Relaxed structures: Au(111) on La2SiO5(−101) (X1 oxyorthosilicate structure)

The metal film is strained to fit the substrate, and the learned potential PET-MAD placed it. DFT then relaxed the substrate's upper half and the film's two nearest planes, with the rest of the film rigid.

The substrate's slab alone (32 La, 80 O and 16 Si atoms), relaxed in r2SCAN+rVV10:
128
Lattice="-9.7047 0 0 0 -14.9259 0 0 0 32.3359" pbc="T T F"
O -1.15 -14.309 5.5
O -1.15 -6.846 5.5
O -4.599 -11.032 5.761
O -4.599 -3.569 5.761
O -7.136 -12.188 5.928
O -7.136 -4.725 5.928
O -2.465 -9.327 6.047
O -2.465 -1.864 6.047
O -7.154 -8.383 6.165
O -7.154 -0.92 6.165
La -8.573 -14.021 6.425
La -2.511 -12.241 6.361
La -8.573 -6.558 6.425
La -2.511 -4.778 6.361
Si -1.699 -8 6.542
Si -1.699 -0.537 6.542
Si -5.698 -11.859 6.633
Si -5.698 -4.396 6.633
La -4.842 -8.775 6.825
La -4.842 -1.312 6.825
La -8.412 -10.226 6.858
La -8.412 -2.763 6.858
O -0.263 -12.048 7.126
O -0.263 -4.585 7.126
O -4.922 -13.15 7.206
O -4.922 -5.688 7.206
O -0.341 -8.408 7.402
O -0.341 -0.945 7.402
O -2.771 -14.604 7.454
O -2.771 -7.141 7.454
O -6.142 -10.715 7.765
O -6.142 -3.252 7.765
O -2.663 -11.723 8.635
O -2.663 -4.26 8.635
O -8.469 -13.94 8.927
O -6.057 -7.782 8.937
O -8.469 -6.477 8.927
O -6.057 -0.319 8.937
O -3.936 -9.323 9.116
O -3.936 -1.86 9.116
O -8.627 -10.262 9.195
O -8.627 -2.799 9.195
La -3.975 -13.834 9.443
La -3.975 -6.371 9.443
La -0.358 -12.128 9.576
La -0.358 -4.665 9.576
Si -3.194 -10.608 9.734
Si -3.194 -3.145 9.734
Si -7.126 -14.349 9.789
Si -7.126 -6.886 9.789
La -0.274 -8.389 9.946
La -0.274 -0.925 9.946
La -6.351 -10.037 10.086
La -6.351 -2.574 10.086
O -1.666 -13.981 10.34
O -1.666 -6.518 10.34
O -6.379 -13.057 10.385
O -6.379 -5.595 10.385
O -4.241 -11.471 10.637
O -1.83 -10.223 10.556
O -4.241 -4.008 10.637
O -1.83 -2.76 10.556
O -7.688 -7.971 10.896
O -7.688 -0.508 10.896
O -4.089 -14.454 11.822
O -4.088 -6.986 11.829
O -7.571 -10.934 12.087
O -7.573 -3.463 12.09
O -0.277 -12.177 12.159
O -0.279 -4.703 12.178
O -5.424 -9.347 12.339
O -5.443 -1.872 12.339
O -0.444 -8.419 12.37
O -0.439 -0.953 12.384
La -5.458 -12.356 12.629
La -5.462 -4.902 12.638
La -1.831 -14.008 12.769
La -1.82 -6.547 12.785
Si -4.677 -8.056 12.936
Si -4.679 -0.591 12.934
Si -8.62 -11.799 12.986
Si -8.62 -4.316 13
La -1.748 -10.267 13.145
La -1.75 -2.806 13.152
La -7.839 -8.575 13.281
La -7.836 -1.087 13.271
O -3.186 -12.136 13.516
O -3.183 -4.675 13.533
O -7.879 -13.089 13.597
O -7.881 -5.602 13.62
O -5.742 -14.604 13.775
O -3.341 -8.461 13.814
O -5.755 -7.155 13.773
O -3.348 -1.011 13.808
O -9.152 -10.692 14.088
O -9.147 -3.198 14.097
O -5.667 -11.684 14.947
O -5.674 -4.216 14.957
O -9.076 -7.837 15.22
O -1.778 -13.993 15.306
O -9.033 -0.301 15.285
O -1.758 -6.513 15.365
O -6.902 -9.262 15.525
O -6.881 -1.763 15.503
O -1.849 -10.368 15.588
O -1.831 -2.877 15.615
La -6.954 -13.629 15.888
La -3.4 -12.17 15.853
La -6.99 -6.159 15.902
La -3.407 -4.709 15.872
Si -6.111 -10.547 16.089
Si -6.119 -3.065 16.081
Si -0.418 -14.362 16.175
Si -0.395 -6.987 16.186
La -3.241 -8.377 16.305
La -3.241 -0.911 16.302
La -9.313 -10.224 16.371
La -9.297 -2.631 16.363
O -4.666 -14.019 16.552
O -9.385 -13.009 16.649
O -4.656 -6.548 16.56
O -9.269 -5.713 16.71
O -4.673 -10.215 16.788
O -4.684 -2.741 16.793
O -7.235 -3.875 16.946
O -7.189 -11.397 16.963
O -0.955 -8.141 17.216
O -0.952 -0.582 17.231

The substrate's slab alone (32 La, 80 O and 16 Si atoms), relaxed in r2SCAN+rVV10:
128
Lattice="-9.7047 0 0 0 -14.9259 0 0 0 32.3359" pbc="T T F"
O -1.15 -14.309 5.5
O -1.15 -6.846 5.5
O -4.599 -11.032 5.761
O -4.599 -3.569 5.761
O -7.136 -12.188 5.928
O -7.136 -4.725 5.928
O -2.465 -9.327 6.047
O -2.465 -1.864 6.047
O -7.154 -8.383 6.165
O -7.154 -0.92 6.165
La -8.573 -14.021 6.425
La -2.511 -12.241 6.361
La -8.573 -6.558 6.425
La -2.511 -4.778 6.361
Si -1.699 -8 6.542
Si -1.699 -0.537 6.542
Si -5.698 -11.859 6.633
Si -5.698 -4.396 6.633
La -4.842 -8.775 6.825
La -4.842 -1.312 6.825
La -8.412 -10.226 6.858
La -8.412 -2.763 6.858
O -0.263 -12.048 7.126
O -0.263 -4.585 7.126
O -4.922 -13.15 7.206
O -4.922 -5.688 7.206
O -0.341 -8.408 7.402
O -0.341 -0.945 7.402
O -2.771 -14.604 7.454
O -2.771 -7.141 7.454
O -6.142 -10.715 7.765
O -6.142 -3.252 7.765
O -2.663 -11.723 8.635
O -2.663 -4.26 8.635
O -8.469 -13.94 8.927
O -6.057 -7.782 8.937
O -8.469 -6.477 8.927
O -6.057 -0.319 8.937
O -3.936 -9.323 9.116
O -3.936 -1.86 9.116
O -8.627 -10.262 9.195
O -8.627 -2.799 9.195
La -3.975 -13.834 9.443
La -3.975 -6.371 9.443
La -0.358 -12.128 9.576
La -0.358 -4.665 9.576
Si -3.194 -10.608 9.734
Si -3.194 -3.145 9.734
Si -7.126 -14.349 9.789
Si -7.126 -6.886 9.789
La -0.274 -8.389 9.946
La -0.274 -0.925 9.946
La -6.351 -10.037 10.086
La -6.351 -2.574 10.086
O -1.666 -13.981 10.34
O -1.666 -6.518 10.34
O -6.379 -13.057 10.385
O -6.379 -5.595 10.385
O -4.241 -11.471 10.637
O -1.83 -10.223 10.556
O -4.241 -4.008 10.637
O -1.83 -2.76 10.556
O -7.688 -7.971 10.896
O -7.688 -0.508 10.896
O -4.089 -14.449 11.826
O -4.089 -6.986 11.826
O -7.572 -10.929 12.092
O -7.572 -3.466 12.092
O -0.278 -12.169 12.171
O -0.278 -4.706 12.171
O -5.435 -9.34 12.337
O -5.435 -1.877 12.337
O -0.44 -8.415 12.378
O -0.44 -0.952 12.378
La -5.459 -12.361 12.633
La -5.459 -4.898 12.633
La -1.827 -14.007 12.777
La -1.827 -6.544 12.777
Si -4.678 -8.054 12.933
Si -4.678 -0.591 12.933
Si -8.62 -11.788 12.997
Si -8.62 -4.325 12.997
La -1.748 -10.266 13.149
La -1.748 -2.803 13.149
La -7.837 -8.56 13.277
La -7.837 -1.097 13.277
O -3.185 -12.134 13.524
O -3.185 -4.671 13.524
O -7.882 -13.077 13.611
O -7.882 -5.614 13.611
O -5.749 -14.61 13.773
O -3.345 -8.468 13.808
O -5.749 -7.147 13.773
O -3.345 -1.005 13.808
O -9.149 -10.674 14.097
O -9.149 -3.211 14.097
O -5.667 -11.682 14.95
O -5.667 -4.219 14.95
O -1.767 -13.987 15.321
O -9.047 -7.803 15.27
O -1.767 -6.524 15.321
O -9.047 -0.34 15.27
O -6.887 -9.245 15.511
O -6.887 -1.782 15.511
O -1.838 -10.35 15.602
O -1.838 -2.887 15.602
La -6.971 -13.622 15.894
La -3.399 -12.17 15.861
La -6.971 -6.159 15.894
La -3.399 -4.707 15.861
Si -6.112 -10.538 16.082
Si -6.112 -3.075 16.082
Si -0.411 -14.401 16.181
Si -0.411 -6.938 16.181
La -3.242 -8.373 16.301
La -3.242 -0.91 16.301
La -9.305 -10.157 16.372
La -9.305 -2.694 16.372
O -4.661 -14.011 16.554
O -4.661 -6.548 16.554
O -9.342 -13.078 16.677
O -9.342 -5.615 16.677
O -4.676 -10.21 16.789
O -4.676 -2.748 16.789
O -7.208 -11.369 16.953
O -7.208 -3.906 16.953
O -0.965 -8.084 17.226
O -0.965 -0.621 17.226

The strained film alone (80 Au atoms), relaxed in r2SCAN+rVV10:
80
Lattice="-9.7047 0 0 0 -14.9259 0 0 0 32.3359" pbc="T T F"
Au -5.118 -14.761 19.254
Au -0.265 -14.761 19.254
Au -7.544 -13.269 19.254
Au -2.691 -13.269 19.254
Au -5.118 -11.776 19.254
Au -0.265 -11.776 19.254
Au -7.544 -10.284 19.254
Au -2.691 -10.284 19.254
Au -5.118 -8.791 19.254
Au -0.265 -8.791 19.254
Au -7.544 -7.298 19.254
Au -2.692 -7.299 19.254
Au -5.118 -5.806 19.254
Au -0.265 -5.806 19.254
Au -7.544 -4.313 19.254
Au -2.692 -4.313 19.254
Au -5.118 -2.821 19.254
Au -0.265 -2.821 19.254
Au -7.544 -1.328 19.254
Au -2.692 -1.328 19.254
Au -8.308 -14.762 21.653
Au -3.456 -14.762 21.653
Au -5.882 -13.269 21.653
Au -1.03 -13.269 21.653
Au -8.308 -11.777 21.653
Au -3.456 -11.777 21.653
Au -5.882 -10.284 21.653
Au -1.03 -10.284 21.653
Au -8.308 -8.791 21.653
Au -3.456 -8.791 21.653
Au -5.882 -7.299 21.653
Au -1.03 -7.299 21.653
Au -8.308 -5.806 21.653
Au -3.456 -5.806 21.653
Au -5.882 -4.314 21.653
Au -1.03 -4.314 21.653
Au -8.308 -2.821 21.653
Au -3.456 -2.821 21.653
Au -5.882 -1.329 21.653
Au -1.03 -1.329 21.653
Au -6.681 -14.76 24.005
Au -1.829 -14.76 24.005
Au -9.107 -13.268 24.005
Au -4.255 -13.268 24.005
Au -6.681 -11.775 24.005
Au -1.829 -11.775 24.005
Au -9.107 -10.283 24.005
Au -4.255 -10.283 24.005
Au -6.681 -8.79 24.005
Au -1.829 -8.79 24.005
Au -9.107 -7.298 24.005
Au -4.255 -7.298 24.005
Au -6.681 -5.805 24.005
Au -1.829 -5.805 24.005
Au -9.107 -4.312 24.005
Au -4.255 -4.312 24.005
Au -6.681 -2.82 24.005
Au -1.829 -2.82 24.005
Au -9.107 -1.327 24.005
Au -4.255 -1.327 24.005
Au -5.064 -14.76 26.372
Au -0.211 -14.76 26.372
Au -7.49 -13.268 26.372
Au -2.638 -13.268 26.372
Au -5.064 -11.775 26.372
Au -0.211 -11.775 26.372
Au -7.49 -10.283 26.372
Au -2.638 -10.283 26.372
Au -5.064 -8.79 26.372
Au -0.211 -8.79 26.372
Au -7.49 -7.298 26.372
Au -2.638 -7.298 26.372
Au -5.064 -5.805 26.372
Au -0.211 -5.805 26.372
Au -7.49 -4.312 26.372
Au -2.638 -4.312 26.372
Au -5.064 -2.82 26.372
Au -0.211 -2.82 26.372
Au -7.49 -1.327 26.372
Au -2.638 -1.327 26.372
